Relaxed structures: Fm-3m Ir(110) on Cmce BaSiN2(010)

4 cells of Ir(110) on 1 of BaSiN2(010), with [1-10] along [100]; the film is strained by +3.3% and −1.2% in the plane and −0.2% along its normal. The learned potential PET-MAD placed the film on the substrate, for up to three pairs of terminations. DFT then relaxed up to 6 Å on each side of the interface, with the rest of the substrate held and the rest of the film rigid, and the same atoms of each slab alone.

The interface (Ba16Ir36N32Si16), relaxed in r2SCAN+rVV10:
100
Lattice="5.5994 0 0 0 7.5741 0 0 0 48" pbc="T T F"
Ba 2.805 0.371 7.362
Ba 0.004 3.434 7.356
N 0 0.67 8.07
N 2.801 3.132 8.072
N 1.401 5.685 8.158
N 4.201 5.688 8.155
Si 2.802 4.818 8.637
Si 0.002 6.558 8.636
Si 0.003 1.087 9.797
Si 2.803 2.716 9.799
N 1.403 1.901 10.36
N 4.201 1.9 10.361
N 2.803 4.391 10.37
N 0.002 6.987 10.367
Ba 0.001 4.317 11.092
Ba 2.803 7.06 11.09
Ba 0 0.492 13.039
Ba 2.8 3.295 13.039
N 2.8 0.611 13.755
N 0 3.176 13.755
N 1.4 5.681 13.804
N 4.2 5.681 13.804
Si 0 4.85 14.349
Si 2.8 6.511 14.349
Si 2.8 1.063 15.47
Si 0 2.724 15.47
N 1.4 1.893 16.015
N 4.2 1.893 16.015
N 0 4.398 16.064
N 2.8 6.963 16.064
Ba 2.8 4.279 16.78
Ba 0 7.082 16.78
Ba 2.8 0.492 18.724
Ba 0 3.295 18.724
N 0 0.611 19.44
N 2.8 3.176 19.44
N 1.4 5.681 19.489
N 4.2 5.681 19.489
Si 2.8 4.85 20.034
Si 0 6.511 20.034
Si 0 1.063 21.155
Si 2.8 2.724 21.155
N 1.4 1.893 21.7
N 4.2 1.893 21.7
N 2.8 4.398 21.749
N 0 6.963 21.749
Ba 0 4.279 22.465
Ba 2.8 7.082 22.465
Ba 5.575 0.496 24.391
Ba 2.775 3.278 24.389
N 1.367 5.659 25.109
N 4.168 5.686 25.11
N 2.742 0.686 25.242
N 5.542 3.086 25.244
Si 5.56 4.821 25.695
Si 2.76 6.525 25.694
Si 2.737 1.012 27.039
Si 5.537 2.758 27.041
N 5.557 4.448 27.4
N 2.756 6.897 27.398
N 1.327 1.875 27.651
N 4.127 1.894 27.651
Ba 2.739 4.243 27.869
Ba 5.538 7.101 27.871
Ir 1.262 1.893 29.938
Ir 4.061 1.867 29.938
Ir 1.197 5.631 30.169
Ir 4.001 5.697 30.17
Ir 5.454 0.016 31.312
Ir 2.654 3.742 31.314
Ir 5.4 3.759 31.297
Ir 2.6 7.571 31.294
Ir 1.229 1.886 32.612
Ir 4.028 1.87 32.612
Ir 1.232 5.665 32.716
Ir 4.032 5.666 32.717
Ir 5.427 -0.001 34.042
Ir 2.627 3.757 34.042
Ir 5.427 3.758 34.034
Ir 2.628 7.572 34.034
Ir 1.227 1.878 35.387
Ir 4.027 1.878 35.387
Ir 1.227 5.665 35.387
Ir 4.027 5.665 35.387
Ir 2.627 3.771 36.701
Ir 5.427 3.771 36.701
Ir 2.627 7.558 36.701
Ir 5.427 7.558 36.701
Ir 1.229 1.878 38.076
Ir 4.028 1.878 38.076
Ir 1.229 5.665 38.076
Ir 4.028 5.665 38.076
Ir 2.63 3.772 39.473
Ir 5.43 3.772 39.473
Ir 2.63 7.559 39.473
Ir 5.43 7.559 39.473
Ir 1.23 1.878 40.663
Ir 4.03 1.878 40.663
Ir 1.23 5.665 40.663
Ir 4.03 5.665 40.663

The strained slab of Fm-3m Ir(110) alone (Ir36), relaxed in r2SCAN+rVV10:
36
Lattice="5.5994 0 0 0 7.5741 0 0 0 24" pbc="T T F"
Ir 1.132 1.874 6.731
Ir 3.931 1.874 6.731
Ir 1.132 5.661 6.731
Ir 3.931 5.661 6.731
Ir 2.531 3.768 7.922
Ir 5.331 3.768 7.922
Ir 2.531 7.555 7.922
Ir 5.331 7.555 7.922
Ir 1.131 1.874 9.313
Ir 3.931 1.874 9.313
Ir 1.131 5.661 9.313
Ir 3.931 5.661 9.313
Ir 2.531 3.768 10.664
Ir 5.331 3.768 10.664
Ir 2.531 7.555 10.664
Ir 5.331 7.555 10.664
Ir 1.131 1.874 12.007
Ir 3.931 1.874 12.007
Ir 1.131 5.661 12.007
Ir 3.931 5.661 12.007
Ir 2.531 3.768 13.321
Ir 5.33 3.768 13.321
Ir 2.531 7.554 13.321
Ir 5.33 7.554 13.321
Ir 1.132 1.874 14.697
Ir 3.932 1.874 14.697
Ir 1.132 5.661 14.697
Ir 3.932 5.661 14.697
Ir 2.534 3.768 16.093
Ir 5.333 3.768 16.093
Ir 2.534 7.555 16.093
Ir 5.333 7.555 16.093
Ir 1.134 1.874 17.283
Ir 3.933 1.874 17.283
Ir 1.134 5.661 17.283
Ir 3.933 5.661 17.283
